Relaxed surfaces of MgTiHf2N4 (P3121)

Miller indices refer to the conventional cell with roughly a = 6.2 Å, c = 7.7 Å. A slab's termination, or an adsorbate's site, needn't be the most stable one. Unless it was free, the lattice is the bulk crystal's, which may come from another functional.

A (10-11) slab (18 Hf, 9 Mg, 36 N and 9 Ti atoms), relaxed in r2SCAN with the first 24 atoms held:
72
Lattice="6.2448 0 0 3.1224 9.3609 0 0 0 26.1015" pbc="T T F"
Ti 2.138 1.033 11.94
Mg 5.203 1.033 11.94
N 6.783 2.586 11.935
Mg 2.082 4.153 11.941
N 6.756 5.715 11.923
Hf 8.3 7.25 11.914
Mg 5.205 7.274 11.939
N 3.66 8.841 11.945
N 6.748 8.851 11.916
N 3.626 2.576 11.964
Hf 5.178 4.177 11.966
N 3.634 5.712 11.957
N 2.096 1.046 14.126
N 5.195 1.047 14.14
Ti 3.614 2.62 14.107
Hf 6.784 2.574 14.112
N 2.115 4.151 14.147
N 5.175 4.151 14.147
Hf 3.65 8.789 14.149
Hf 6.772 8.875 14.146
Ti 3.614 5.683 14.187
Hf 6.784 5.728 14.182
N 5.195 7.256 14.154
N 8.341 7.257 14.168
Mg 5.206 1.069 7.488
N 3.636 2.572 7.549
N 6.739 2.648 7.532
Mg 2.117 4.146 7.478
N 3.668 5.691 7.529
N 6.733 5.683 7.547
Mg 5.185 7.254 7.493
N 3.634 8.841 7.513
N 6.754 8.819 7.525
Hf 2.11 1.016 7.554
Hf 8.27 7.273 7.587
Ti 5.317 4.227 7.683
N 2.101 1.012 9.687
Hf 3.662 2.559 9.71
Hf 6.79 2.631 9.723
N 5.225 4.17 9.707
Hf 3.65 5.704 9.689
Ti 6.749 5.752 9.699
N 8.288 7.277 9.689
Hf 3.642 8.841 9.737
Ti 6.731 8.796 9.743
N 5.195 1.017 9.761
N 2.075 4.172 9.759
N 5.241 7.277 9.754
Mg 5.197 1.023 16.323
Hf 5.181 4.129 16.333
Mg 2.088 4.154 16.329
Mg 5.204 7.274 16.334
Hf 2.061 1.046 16.369
N 3.634 2.593 16.384
N 6.751 2.592 16.361
N 3.629 5.729 16.365
N 6.783 5.713 16.389
Ti 8.371 7.275 16.371
N 3.629 8.818 16.369
N 6.787 8.812 16.381
Ti 6.766 2.494 18.389
Ti 3.615 8.872 18.367
Hf 3.64 2.595 18.494
Hf 6.783 5.677 18.471
Hf 3.638 5.782 18.456
Hf 6.778 8.821 18.467
N 2.045 1.024 18.633
N 5.245 1.031 18.559
N 2.074 4.134 18.596
N 5.21 4.141 18.637
N 5.199 7.281 18.58
N 8.337 7.292 18.644
